Relaxed structures from a DFT study of Al on Hf's site in a stack of amorphous HfO2 and amorphous SiO2 between TiN(001) electrodes with 1.7 more O per nm²

They can include metastable forms and reference structures, such as a clean host or a free molecule. Learned potentials proposed many of the starting structures, and made any amorphous part.

A periodic cell (AlHf34N65O122Si24Ti65), relaxed in r2SCAN:
311
Lattice="10.79 0 0 0 10.79 0 -0.2897 2.055 31.5144" pbc="T T T"
N 1.397 3.586 -0.002
N 5.507 4.414 0.029
N 0.537 7.717 0.018
N 8.833 9.406 0.042
N 2.218 10.221 0.043
N 6.352 0.289 0.052
N 3.904 1.941 0.063
N 8.026 2.738 0.112
N 9.672 5.276 0.085
Ti 0.972 5.69 0.147
N 7.158 6.875 0.079
N 4.656 8.547 0.067
Ti 4.283 10.623 0.084
Ti 5.933 2.326 0.172
Ti 3.457 4.013 0.153
Ti 5.087 6.489 0.153
Ti 2.615 8.136 0.151
N 8.444 0.683 2.096
Ti 10.519 1.094 2.09
N 1.783 1.512 2.085
Ti 3.829 1.904 2.141
N 5.947 2.336 2.134
Ti 8.077 2.748 2.126
N 10.098 3.175 2.089
Ti 1.344 3.536 2.136
N 3.447 3.999 2.132
N 7.601 4.824 2.112
Ti 9.637 5.246 2.129
N 0.947 5.663 2.119
Ti 3.023 6.074 2.135
N 5.112 6.495 2.132
Ti 7.217 6.92 2.132
N 9.255 7.329 2.102
Ti 0.49 7.77 2.145
N 2.603 8.16 2.127
N 6.778 8.982 2.097
Ti 8.846 9.406 2.115
N 0.122 9.822 2.075
Ti 2.177 10.269 2.121
N 4.281 10.641 2.126
Ti 6.384 0.258 2.153
Ti 5.566 4.423 2.169
Ti 4.71 8.583 2.159
N 10.505 1.102 4.22
Ti 5.94 2.331 4.229
N 8.017 2.754 4.246
N 1.364 3.584 4.238
Ti 3.435 4.005 4.236
N 9.668 5.249 4.241
Ti 0.96 5.671 4.224
Ti 5.098 6.495 4.234
N 0.538 7.748 4.243
Ti 2.608 8.153 4.245
Ti 6.785 8.988 4.232
N 8.846 9.4 4.226
Ti 0.124 9.824 4.238
N 6.36 11.051 4.248
Ti 8.428 0.684 4.278
Ti 1.791 1.513 4.292
N 3.853 1.926 4.264
Ti 10.083 3.166 4.271
N 5.527 4.416 4.251
Ti 7.606 4.826 4.28
N 3.027 6.081 4.261
N 7.189 6.905 4.253
Ti 9.26 7.326 4.283
N 4.7 8.569 4.254
N 2.196 10.236 4.262
Ti 4.275 10.644 4.254
Ti 10.503 1.086 6.332
N 3.432 4.009 6.341
Ti 5.522 4.418 6.331
Ti 9.666 5.255 6.338
N 5.112 6.493 6.34
Ti 0.537 7.758 6.346
Ti 4.716 8.568 6.346
Ti 8.855 9.393 6.333
Ti 6.353 11.032 6.337
N 8.423 0.679 6.369
N 1.775 1.516 6.388
Ti 3.854 1.937 6.417
N 5.931 2.333 6.354
Ti 7.998 2.76 6.374
N 10.073 3.17 6.388
Ti 1.341 3.592 6.353
N 7.596 4.826 6.381
N 0.949 5.674 6.365
Ti 3.041 6.087 6.41
Ti 7.178 6.899 6.392
N 9.263 7.323 6.392
N 2.62 8.162 6.36
N 6.783 8.979 6.401
N 0.127 9.82 6.394
Ti 2.193 10.229 6.409
N 4.276 10.64 6.377
N 10.485 1.11 8.396
Ti 5.916 2.352 8.443
Ti 10.087 3.165 8.445
Ti 3.413 4.023 8.392
N 5.501 4.414 8.379
N 9.677 5.226 8.419
Ti 5.138 6.506 8.409
Ti 2.605 8.167 8.446
N 4.742 8.583 8.415
N 8.866 9.395 8.419
Ti 4.333 10.575 8.391
N 6.331 11.033 8.437
Ti 8.411 0.648 8.462
Ti 1.707 1.555 8.457
N 3.832 1.922 8.549
N 1.321 3.615 8.481
Ti 7.604 4.766 8.474
Ti 0.892 5.676 8.456
N 3.037 6.089 8.537
N 7.203 6.889 8.545
Ti 9.323 7.328 8.479
N 0.54 7.769 8.467
Ti 0.078 9.839 8.525
N 8.002 2.736 8.593
Ti 6.811 9.039 8.59
N 2.22 10.239 8.696
O 2.839 8.114 10.449
O 8.314 11.461 10.407
O 5.842 2.441 10.468
O 7.59 4.735 10.488
O 5.167 6.458 10.532
O 9.223 7.108 10.537
O 0.136 10.232 10.532
O 1.664 1.812 10.614
O 3.099 4.016 10.585
O 0.992 5.781 10.574
O 7.14 8.874 10.574
Hf 3.852 2.095 10.713
Hf 3.225 6.14 10.69
Hf 7.171 6.75 10.739
O 10.143 2.821 10.752
Hf 7.822 2.655 10.957
Hf 2.083 9.881 11.051
O 3.943 10.834 11.221
Al 0.001 1.05 11.402
Hf 0.999 3.876 11.371
Hf 10.484 7.031 12.029
Hf 7.99 10.166 11.977
O 1.345 8.226 12.382
O 6.854 1.146 12.495
O 9.439 1.036 12.6
O 10.479 5.007 12.608
O 2.675 5.564 12.629
O 1.323 11.162 12.589
O 9.385 8.772 12.738
O 3.928 2.156 12.752
O 8.018 3.458 12.838
O 7.182 6.648 12.832
O 6.18 9.513 12.922
O 5.131 4.488 13.146
Hf 4.974 11.174 13.185
O 1.422 3.191 13.444
Hf 6.89 4.823 13.807
Hf 2.319 7.211 13.825
O 4.184 7.742 13.866
Hf 3.423 3.936 13.959
Hf 8.139 1.738 14.078
O 10.564 6.954 14.174
Hf 6.157 7.916 14.164
O 3.396 10.375 14.277
Hf 1.891 1.033 14.39
O 8.283 10.416 14.414
Hf -0.069 4.707 14.594
Hf 9.847 8.976 14.733
O 5.965 11.621 14.946
O 9.728 2.922 15.026
O 1.858 5.503 15.026
O 0.232 10.709 15.048
O 3.538 2.124 15.103
O 6.816 3.222 15.16
O 6.115 6.167 15.22
O 1.773 8.39 15.402
O 8.596 5.189 15.469
O 8.041 8.121 15.453
O 4.259 4.272 15.808
O 5.57 9.081 15.782
Hf 3.582 9.201 16.103
O 8.228 1.464 16.227
O 1.284 2.033 16.247
Hf 5.152 2.3 16.257
Hf 7.162 10.331 16.265
O 3.52 7.051 16.535
Hf 10.273 1.108 16.589
Hf 8.252 3.517 16.744
O 0.004 5.3 16.726
O 10.346 7.899 16.687
Hf 1.438 6.81 16.804
Hf 5.047 5.743 16.859
Hf 8.652 6.722 16.885
O 3.123 10.883 16.92
O 9.186 10.114 16.989
O 6.271 3.902 17.511
O 6.124 11.615 17.536
O 9.894 2.785 17.732
O 6.758 6.786 17.705
Hf 2.273 1.586 17.995
O 4.127 2.553 18.104
O 0.535 11.064 18.141
O 8.706 4.983 18.248
O 1.496 8.45 18.196
O 6.991 9.353 18.161
Hf 10.332 9.21 18.41
O 4.154 9.003 18.513
Hf 0.095 4.306 18.585
O 1.639 5.787 18.618
O 4.505 6.221 18.762
O 9.164 7.468 18.98
O 1.518 3.115 19.078
Hf 5.756 7.948 19.066
O 7.566 2.119 19.222
Hf 5.852 3.073 19.31
Hf 7.059 10.992 19.349
Hf 2.544 9.176 19.717
O 9.025 10.325 19.931
O 2.752 11.32 19.87
Hf 2.975 5.728 20.102
Hf 8.435 5.937 20.113
O 5.346 12.012 20.15
O 0.477 9.297 20.397
O 10.18 4.791 20.538
O 7.062 4.329 20.551
O 4.604 4.479 20.621
O 6.33 6.683 20.627
O 6.316 9.385 20.623
O 3.107 7.583 20.692
Si 3.939 11.705 20.9
Si 10.035 10.03 21.191
Si 5.904 5.238 21.275
O 1.747 5.127 21.564
O 4.149 10.258 21.643
O 3.746 2.142 21.932
Si 0.315 4.54 21.947
O -0.202 11.327 21.942
O 8.435 6.238 22.035
Si 5.695 9.818 22.049
O 0.395 2.97 22.294
O 9.309 9.071 22.281
O 6.539 11.13 22.521
O 5.768 5.196 22.867
Si 0.453 1.545 23.012
O 10.389 5.188 23.248
O 5.651 8.739 23.235
O 1.983 11.894 23.35
Si 3.373 1.895 23.52
O 6.578 2.795 23.506
Si 8.946 5.889 23.514
O 0.66 8.478 23.618
Si 9.831 8.65 23.771
Si 6.235 12.043 23.849
O 3.2 9.21 24.041
Si 6.424 4.314 24.078
O 4.632 11.859 24.134
O 7.892 4.951 24.333
O 9.144 7.292 24.288
O 10.498 12.21 24.439
O 3.201 3.198 24.453
Si 4.627 8.571 24.478
Si 1.769 8.896 24.726
O 4.346 7.011 24.797
O 9.549 9.811 24.852
O 7.096 11.482 25.053
O 5.42 4.267 25.355
O 1.248 10.22 25.473
Si -0.217 10.924 25.451
Si 3.869 3.924 25.762
O 1.972 7.668 25.767
O 5.149 9.2 25.876
Si 3.305 6.794 26.048
O 2.984 5.24 26.066
Si 7.159 11.585 26.677
O 10.248 11.365 26.937
O 7.867 2.215 26.968
O 3.767 3.129 27.153
O 7.869 10.213 27.159
O 5.625 11.732 27.192
O 4.013 7.374 27.396
Si 4.919 8.732 27.44
O 8.199 4.815 27.597
O 8.662 7.503 27.621
O 1.693 12.458 27.634
O 10.172 3.022 27.84
Si 8.57 3.273 27.985
Si 0.113 12.376 28.028
Si 7.903 8.889 28.119
O 6.315 8.481 28.169
O 4.155 9.899 28.287
Si 2.827 2.562 28.364
Si 8.52 6.127 28.535
Si 4.99 11.283 28.613
O 3.917 12.4 29.207
O 2.087 3.53 29.401
O 8.07 2.917 29.476
O 9.78 5.646 29.453
O 8.661 9.294 29.481
O -0.094 11.804 29.5
O 7.32 6.502 29.563
O 6.221 11.062 29.59
Ti 8.124 2.77 31.295
Ti 1.586 3.58 31.264
Ti 9.864 5.263 31.277
Ti 8.933 9.354 31.291
Ti -0.159 11.855 31.346
Ti 7.262 6.847 31.37
Ti 6.478 11.063 31.449
N 10.248 3.188 31.501
N 2.74 8.133 31.502

A periodic cell (AlHf34N65O122Si24Ti65), relaxed in r2SCAN:
311
Lattice="10.79 0 0 0 10.79 0 -0.2897 2.055 31.5144" pbc="T T T"
N 6.347 0.308 0.05
N 5.501 4.435 0.025
N 0.533 7.737 0.019
N 8.826 9.429 0.043
N 2.213 10.244 0.043
N 3.896 1.961 0.06
N 8.018 2.756 0.111
N 9.667 5.296 0.082
Ti 0.967 5.712 0.145
N 7.152 6.896 0.077
N 4.65 8.567 0.066
Ti 4.277 10.641 0.085
Ti 5.927 2.347 0.171
Ti 3.45 4.033 0.151
Ti 5.082 6.51 0.15
Ti 2.607 8.156 0.15
N 8.438 0.705 2.097
Ti 10.514 1.117 2.09
N 1.777 1.534 2.091
Ti 3.82 1.925 2.139
N 5.94 2.357 2.132
Ti 8.071 2.769 2.126
N 10.092 3.195 2.082
Ti 1.339 3.556 2.136
N 3.44 4.02 2.131
N 7.594 4.845 2.108
Ti 9.632 5.267 2.127
N 0.941 5.684 2.117
Ti 3.016 6.095 2.134
N 5.106 6.516 2.129
Ti 7.211 6.94 2.129
N 9.249 7.351 2.099
Ti 0.484 7.792 2.145
N 2.597 8.182 2.126
N 6.772 9.004 2.097
Ti 8.84 9.429 2.115
N 0.116 9.844 2.078
Ti 2.172 10.292 2.121
N 4.275 10.663 2.126
Ti 6.375 0.28 2.152
Ti 5.559 4.443 2.166
Ti 4.705 8.605 2.157
N 6.354 0.284 4.247
N 10.499 1.126 4.226
Ti 5.932 2.354 4.226
N 8.009 2.777 4.242
N 1.356 3.606 4.239
Ti 3.426 4.024 4.234
N 5.518 4.438 4.247
N 9.661 5.272 4.236
Ti 0.954 5.694 4.226
Ti 5.091 6.518 4.23
N 7.183 6.929 4.247
N 0.533 7.772 4.242
Ti 2.601 8.177 4.246
N 4.694 8.592 4.25
Ti 6.779 9.013 4.235
N 8.841 9.424 4.227
Ti 0.12 9.848 4.238
Ti 8.425 0.708 4.28
Ti 1.782 1.535 4.303
N 3.844 1.948 4.266
Ti 10.076 3.189 4.26
Ti 7.599 4.848 4.275
N 3.02 6.103 4.256
Ti 9.254 7.352 4.278
N 2.189 10.26 4.266
Ti 4.265 10.669 4.25
Ti 10.492 1.114 6.343
N 3.42 4.029 6.339
Ti 5.511 4.439 6.324
Ti 9.657 5.28 6.329
N 5.106 6.517 6.333
Ti 0.532 7.783 6.346
Ti 4.71 8.594 6.339
Ti 8.857 9.423 6.338
Ti 6.348 11.06 6.335
N 8.417 0.705 6.372
N 1.764 1.54 6.402
Ti 3.841 1.96 6.427
N 5.924 2.357 6.351
Ti 7.994 2.785 6.364
N 10.062 3.196 6.386
Ti 1.322 3.614 6.358
N 7.585 4.851 6.371
N 0.941 5.698 6.361
Ti 3.034 6.104 6.4
Ti 7.174 6.926 6.382
N 9.257 7.35 6.387
N 2.615 8.184 6.355
N 6.779 9.007 6.396
N 0.124 9.847 6.407
Ti 2.185 10.253 6.419
N 4.269 10.665 6.375
N 10.473 1.132 8.416
Ti 5.9 2.371 8.443
Ti 3.404 4.042 8.388
N 5.485 4.437 8.371
N 9.665 5.266 8.398
Ti 0.892 5.71 8.444
Ti 5.128 6.529 8.4
Ti 2.611 8.183 8.431
N 4.74 8.607 8.405
N 8.869 9.424 8.428
Ti 4.325 10.6 8.388
N 6.323 11.06 8.433
Ti 8.421 0.673 8.468
Ti 1.673 1.574 8.46
Ti 10.059 3.217 8.492
N 1.303 3.636 8.495
Ti 7.58 4.803 8.458
N 3.033 6.104 8.523
N 7.196 6.92 8.535
Ti 9.319 7.362 8.474
N 0.541 7.795 8.47
Ti 0.096 9.86 8.549
N 3.812 1.942 8.561
N 7.977 2.767 8.565
Ti 6.8 9.065 8.561
N 2.227 10.259 8.71
O 8.312 0.71 10.409
O 2.895 8.097 10.429
O 5.837 2.466 10.464
O 7.543 4.78 10.469
O 5.168 6.481 10.518
O 9.218 7.146 10.517
O 9.977 3.153 10.571
O 3.075 4.023 10.575
O 1.006 5.845 10.579
O 7.128 8.91 10.565
O 0.242 10.206 10.631
Hf 3.861 2.13 10.715
Hf 3.237 6.116 10.697
Hf 7.167 6.782 10.731
O 1.532 1.876 10.791
Hf 7.859 2.715 10.924
Hf 2.192 9.811 11.087
O 3.976 10.863 11.221
Hf 0.882 3.909 11.326
Al 0.239 0.877 11.69
Hf 7.99 10.179 11.929
Hf 10.511 7.076 11.985
O 1.415 8.222 12.38
O 6.918 1.151 12.504
O 9.56 1.114 12.615
O 10.375 5.096 12.568
O 2.763 5.625 12.648
O 4.034 2.216 12.731
O 9.411 8.815 12.695
O 8.036 3.474 12.819
O 7.199 6.683 12.823
O 1.518 11.031 12.803
O 6.208 9.526 12.922
O 5.141 4.532 13.141
Hf 5.025 11.209 13.179
O 1.36 3.426 13.37
Hf 6.907 4.847 13.777
Hf 2.354 7.217 13.845
Hf 3.422 3.898 13.895
O 4.226 7.729 13.963
Hf 8.2 1.763 14.068
O 10.625 7.008 14.15
Hf 6.192 7.933 14.173
O 3.614 10.248 14.313
O 8.319 10.437 14.432
Hf -0.025 4.732 14.514
Hf 9.836 8.953 14.695
Hf 2.042 11.479 14.745
O 9.742 2.984 15.028
O 5.996 11.634 14.957
O 3.542 2.073 15.071
O 6.84 3.241 15.128
O 1.852 5.543 15.051
O 6.134 6.169 15.223
O 0.173 10.63 15.181
O 8.589 5.24 15.443
O 1.839 8.405 15.435
O 8.073 8.129 15.453
O 4.268 4.237 15.768
O 5.652 9.06 15.826
O 8.249 1.5 16.205
Hf 5.187 2.314 16.222
Hf 3.682 9.081 16.173
O 1.281 1.998 16.295
Hf 7.182 10.364 16.285
O 3.535 6.994 16.565
Hf 10.252 1.1 16.669
Hf 8.3 3.564 16.677
O -0.037 5.345 16.731
O 10.342 7.961 16.691
O 2.89 10.808 16.72
Hf 5.077 5.69 16.839
Hf 1.424 6.817 16.8
Hf 8.677 6.732 16.891
O 9.094 10.194 17.192
O 6.292 3.865 17.495
O 6.149 11.642 17.554
O 9.89 2.803 17.739
O 6.771 6.765 17.72
Hf 2.278 1.567 18.028
O 4.134 2.477 18.064
O 8.706 4.979 18.241
O 1.481 8.406 18.245
O 6.928 9.323 18.175
O 0.53 11.053 18.213
O 4.122 9.009 18.442
Hf 10.328 9.205 18.463
Hf 0.094 4.317 18.578
O 1.666 5.748 18.593
O 4.517 6.178 18.742
O 9.181 7.45 18.994
O 1.511 3.089 19.062
Hf 5.722 7.907 19.061
O 7.614 2.044 19.292
Hf 5.912 2.988 19.283
Hf 7.097 10.921 19.378
Hf 2.538 9.133 19.739
O 2.781 11.275 19.854
O 9.031 10.255 19.999
Hf 2.998 5.678 20.077
Hf 8.421 5.919 20.105
O 5.362 11.955 20.151
O 7.072 4.281 20.531
O 10.178 4.772 20.529
O 0.501 9.259 20.452
O 4.61 4.412 20.581
O 6.326 6.631 20.609
O 6.302 9.326 20.634
O 3.189 7.544 20.658
Si 3.957 11.664 20.902
Si 5.9 5.179 21.246
Si 10.053 9.984 21.249
O 1.75 5.101 21.536
O 4.144 10.216 21.65
O 3.743 2.102 21.924
Si 0.317 4.518 21.934
O 8.437 6.226 22.028
O -0.194 11.301 21.966
Si 5.69 9.772 22.059
O 0.396 2.949 22.297
O 9.322 9.033 22.333
O 6.537 11.085 22.523
O 5.757 5.15 22.838
Si 0.453 1.529 23.029
O 10.395 5.172 23.233
O 5.65 8.703 23.25
O 1.983 11.878 23.365
Si 3.377 1.872 23.518
O 6.572 2.761 23.483
Si 8.946 5.862 23.504
O 0.666 8.439 23.663
Si 9.839 8.609 23.821
Si 6.235 12.012 23.844
Si 6.42 4.28 24.055
O 3.202 9.187 24.057
O 4.632 11.832 24.13
O 7.89 4.913 24.305
O 9.143 7.246 24.313
O 3.208 3.184 24.44
Si 4.628 8.547 24.496
O 10.493 12.186 24.451
O 4.351 6.989 24.816
Si 1.778 8.879 24.759
O 9.556 9.775 24.894
O 7.1 11.471 25.053
O 5.424 4.244 25.337
O 1.255 10.21 25.491
Si -0.215 10.906 25.472
Si 3.873 3.906 25.753
O 1.989 7.661 25.81
O 5.151 9.183 25.889
O 2.99 5.221 26.069
Si 3.318 6.774 26.073
Si 7.153 11.585 26.678
O 7.854 2.218 26.968
O 10.245 11.358 26.952
O 3.771 3.111 27.142
O 7.866 10.216 27.161
O 5.615 11.722 27.185
O 4.035 7.351 27.417
Si 4.924 8.721 27.456
O 8.195 4.824 27.593
O 8.666 7.511 27.624
O 1.685 12.465 27.629
O 10.162 3.026 27.828
Si 8.562 3.28 27.981
Si 0.108 12.384 28.032
Si 7.908 8.896 28.126
O 6.32 8.49 28.187
O 4.153 9.891 28.295
Si 2.824 2.562 28.358
Si 8.52 6.133 28.536
Si 4.983 11.281 28.611
O 3.909 12.397 29.202
O 2.09 3.539 29.391
O 8.066 2.93 29.473
O 9.779 5.653 29.453
O 8.669 9.31 29.483
O -0.096 11.823 29.506
O 7.319 6.512 29.562
O 6.218 11.074 29.587
Ti 8.116 2.789 31.294
Ti 1.584 3.598 31.255
Ti 9.862 5.28 31.283
Ti 8.931 9.373 31.295
Ti 7.258 6.866 31.367
Ti 6.475 11.083 31.447
Ti -0.165 11.881 31.353
N 10.244 3.207 31.502
N 1.104 5.659 31.511
N 2.734 8.154 31.5

A periodic cell (AlHf34N65O122Si24Ti65), relaxed in r2SCAN:
311
Lattice="10.79 0 0 0 10.79 0 -0.2897 2.055 31.5144" pbc="T T T"
N 6.325 0.311 0.047
N 5.479 4.437 0.022
N 0.51 7.741 0.019
N 8.806 9.431 0.038
N 2.192 10.246 0.038
N 3.874 1.964 0.056
N 7.996 2.757 0.108
Ti 3.425 4.037 0.147
N 9.644 5.293 0.082
Ti 0.944 5.713 0.143
Ti 5.058 6.512 0.146
N 7.13 6.896 0.075
Ti 2.587 8.16 0.147
N 4.628 8.569 0.063
Ti 4.255 10.642 0.08
Ti 5.902 2.35 0.167
Ti 6.354 0.284 2.148
N 8.413 0.708 2.097
Ti 10.488 1.12 2.079
N 1.752 1.537 2.083
Ti 3.798 1.93 2.135
N 5.915 2.361 2.13
Ti 8.045 2.77 2.121
N 10.067 3.197 2.085
Ti 1.314 3.559 2.132
N 3.415 4.023 2.127
N 7.569 4.846 2.106
Ti 9.606 5.267 2.125
N 0.916 5.686 2.115
Ti 2.992 6.098 2.131
N 5.08 6.519 2.126
Ti 7.184 6.942 2.126
N 9.224 7.353 2.096
Ti 0.459 7.791 2.141
N 2.572 8.185 2.12
N 6.748 9.006 2.094
Ti 8.814 9.433 2.114
N 0.091 9.846 2.073
Ti 2.144 10.295 2.122
N 4.251 10.666 2.119
Ti 5.533 4.448 2.163
Ti 4.682 8.606 2.155
N 6.326 0.288 4.243
N 10.472 1.128 4.227
Ti 5.904 2.359 4.223
N 7.981 2.781 4.241
N 1.329 3.611 4.235
Ti 3.399 4.031 4.23
N 5.489 4.444 4.244
N 9.633 5.275 4.232
Ti 0.926 5.7 4.218
Ti 5.062 6.522 4.226
N 7.154 6.932 4.245
N 0.505 7.775 4.235
Ti 2.575 8.181 4.235
N 4.666 8.596 4.249
Ti 6.751 9.016 4.226
N 8.813 9.426 4.222
Ti 0.089 9.848 4.236
Ti 4.243 10.674 4.244
Ti 8.397 0.714 4.287
Ti 1.755 1.538 4.291
N 3.817 1.953 4.258
Ti 10.048 3.194 4.27
Ti 7.569 4.852 4.274
N 2.993 6.109 4.256
Ti 9.226 7.348 4.274
N 2.163 10.263 4.251
N 5.89 2.364 6.343
N 3.39 4.039 6.34
Ti 5.475 4.455 6.324
Ti 9.628 5.283 6.324
N 5.073 6.525 6.335
Ti 0.505 7.786 6.334
Ti 4.677 8.596 6.34
Ti 8.816 9.419 6.328
Ti 6.318 11.058 6.336
N 8.388 0.709 6.356
Ti 10.469 1.117 6.357
N 1.736 1.546 6.382
Ti 3.808 1.97 6.412
Ti 7.957 2.792 6.368
N 10.033 3.201 6.38
Ti 1.301 3.624 6.35
N 7.553 4.858 6.369
N 0.912 5.704 6.359
Ti 3.006 6.115 6.404
Ti 7.136 6.935 6.383
N 9.226 7.35 6.381
N 2.585 8.194 6.36
N 6.745 9.01 6.395
N 0.092 9.848 6.392
Ti 2.159 10.259 6.382
N 4.238 10.671 6.375
Ti 8.359 0.679 8.406
Ti 1.677 1.554 8.44
Ti 5.856 2.375 8.425
Ti 10.039 3.249 8.432
Ti 3.361 4.052 8.396
N 5.449 4.449 8.372
Ti 7.541 4.806 8.45
N 9.633 5.263 8.409
Ti 0.863 5.727 8.448
Ti 5.092 6.541 8.409
N 4.703 8.617 8.41
N 8.832 9.425 8.403
Ti 4.293 10.613 8.402
N 10.448 1.139 8.48
N 3.778 1.954 8.541
N 1.276 3.641 8.475
N 2.998 6.124 8.534
N 7.16 6.927 8.537
Ti 9.28 7.347 8.471
N 0.506 7.796 8.462
Ti 2.572 8.229 8.466
Ti 0.067 9.819 8.507
N 6.304 11.07 8.456
N 7.941 2.774 8.567
Ti 6.774 9.074 8.579
N 2.175 10.276 8.59
O 8.504 0.748 10.414
O 5.773 2.458 10.441
O 2.783 8.176 10.447
O 7.511 4.781 10.475
O 5.129 6.51 10.52
O 9.19 7.125 10.508
O 10.01 2.962 10.604
O 3.007 4.024 10.595
O 0.969 5.811 10.583
O 7.137 8.931 10.565
O 0.129 10.187 10.558
O 1.519 1.742 10.686
Hf 3.776 2.087 10.712
Hf 3.178 6.195 10.701
Hf 7.134 6.802 10.739
Al 10.359 1.117 10.839
Hf 7.711 2.747 10.91
Hf 2.018 9.952 11.245
O 3.953 10.86 11.154
Hf 0.922 3.865 11.364
Hf 10.487 7.032 11.98
Hf 8.022 10.163 11.982
O 1.347 8.226 12.415
O 6.929 1.147 12.461
O 9.599 1.034 12.552
O 10.362 5.052 12.552
O 2.763 5.65 12.638
O 4.092 2.241 12.688
O 9.384 8.746 12.695
O 8.042 3.465 12.785
O 7.216 6.673 12.819
O 6.226 9.528 12.927
O 1.793 10.926 12.941
O 5.172 4.552 13.135
Hf 5.015 11.204 13.188
O 1.414 3.469 13.348
Hf 6.935 4.837 13.79
Hf 2.37 7.236 13.845
Hf 3.464 3.886 13.876
O 4.259 7.684 13.898
Hf 8.322 1.745 13.995
O 10.631 6.967 14.158
Hf 6.195 7.921 14.166
O 3.764 10.198 14.445
O 8.338 10.406 14.379
Hf 0.011 4.75 14.509
Hf 9.862 8.928 14.677
Hf 2.11 11.374 14.83
O 6.037 11.612 14.939
O 3.588 2.031 15.017
O 9.786 3.003 14.983
O 6.871 3.221 15.115
O 1.886 5.565 15.056
O 6.16 6.159 15.227
O 0.175 10.604 15.197
O 8.61 5.23 15.438
O 8.117 8.122 15.46
O 1.896 8.422 15.452
O 4.293 4.206 15.759
O 5.705 9.003 15.856
O 8.321 1.477 16.142
Hf 5.224 2.284 16.198
O 1.331 1.967 16.324
Hf 3.747 9.059 16.251
Hf 7.22 10.351 16.258
Hf 8.331 3.541 16.645
O 3.575 6.972 16.569
O -0.015 5.354 16.727
O 10.38 7.965 16.695
Hf 10.296 11.865 16.687
Hf 5.112 5.657 16.841
Hf 1.46 6.816 16.804
O 2.944 10.783 16.804
Hf 8.719 6.717 16.892
O 9.102 10.201 17.233
O 6.33 3.84 17.483
O 6.202 11.632 17.529
O 9.928 2.798 17.712
O 6.812 6.729 17.728
Hf 2.312 1.559 18.065
O 4.17 2.458 18.057
O 8.739 4.954 18.236
O 6.949 9.298 18.168
O 0.557 11.033 18.241
O 1.524 8.395 18.258
O 4.166 8.979 18.482
Hf 10.362 9.19 18.473
Hf 0.118 4.309 18.571
O 1.695 5.732 18.585
O 4.55 6.152 18.744
O 9.215 7.426 18.995
O 1.539 3.089 19.086
Hf 5.769 7.873 19.069
O 7.657 2.013 19.279
Hf 5.955 2.954 19.268
Hf 7.147 10.885 19.363
Hf 2.57 9.105 19.768
O 2.811 11.252 19.877
O 9.065 10.224 20.009
Hf 3.025 5.641 20.073
Hf 8.448 5.891 20.1
O 5.404 11.918 20.139
O 7.103 4.246 20.53
O 10.205 4.749 20.527
O 0.531 9.226 20.468
O 4.64 4.378 20.576
O 6.357 6.595 20.614
O 6.361 9.296 20.642
O 3.208 7.503 20.672
Si 4.006 11.633 20.904
Si 5.928 5.141 21.243
Si 10.083 9.955 21.26
O 1.774 5.084 21.539
O 4.191 10.181 21.646
O 3.797 2.07 21.931
Si 0.344 4.495 21.932
O 8.465 6.202 22.027
O -0.164 11.274 21.97
Si 5.739 9.744 22.06
O 0.426 2.926 22.293
O 9.34 9.011 22.344
O 6.57 11.064 22.529
O 5.779 5.119 22.836
Si 0.483 1.508 23.026
O 10.418 5.144 23.233
O 5.684 8.683 23.26
O 2.013 11.857 23.36
Si 3.409 1.847 23.519
O 6.598 2.739 23.494
Si 8.972 5.838 23.503
O 0.689 8.428 23.664
Si 9.861 8.587 23.829
Si 6.261 11.989 23.847
Si 6.443 4.26 24.058
O 3.225 9.174 24.055
O 4.659 11.805 24.14
O 7.912 4.895 24.307
O 9.174 7.22 24.318
O 3.235 3.159 24.439
O 10.52 12.166 24.448
Si 4.651 8.533 24.495
O 4.373 6.975 24.818
Si 1.801 8.867 24.76
O 9.578 9.753 24.904
O 7.121 11.449 25.059
O 5.445 4.228 25.341
O 1.276 10.196 25.499
Si -0.196 10.89 25.473
Si 3.893 3.891 25.75
O 2.009 7.647 25.809
O 5.163 9.171 25.892
O 3.007 5.207 26.06
Si 3.336 6.759 26.071
Si 7.157 11.577 26.682
O 10.251 11.352 26.947
O 7.848 2.216 26.967
O 3.778 3.104 27.145
O 7.873 10.215 27.175
O 5.616 11.713 27.183
O 4.046 7.336 27.419
Si 4.926 8.713 27.457
O 8.184 4.821 27.59
O 8.658 7.508 27.625
O 1.681 12.468 27.625
O 10.154 3.025 27.825
Si 8.554 3.279 27.977
Si 0.103 12.385 28.025
Si 7.905 8.893 28.131
O 6.319 8.491 28.197
O 4.147 9.883 28.29
Si 2.821 2.562 28.355
Si 8.506 6.13 28.532
Si 4.975 11.275 28.606
O 3.899 12.39 29.2
O 2.083 3.538 29.388
O 8.054 2.931 29.471
O 9.764 5.65 29.452
O 8.664 9.302 29.489
O -0.107 11.827 29.501
O 7.304 6.506 29.559
O 6.205 11.071 29.589
Ti 8.093 2.79 31.289
Ti 1.57 3.598 31.251
Ti 9.841 5.284 31.279
Ti 8.909 9.374 31.3
Ti -0.188 11.877 31.346
Ti 7.236 6.867 31.363
Ti 6.453 11.083 31.447
N 10.219 3.209 31.505
N 1.081 5.661 31.506
N 2.711 8.156 31.496
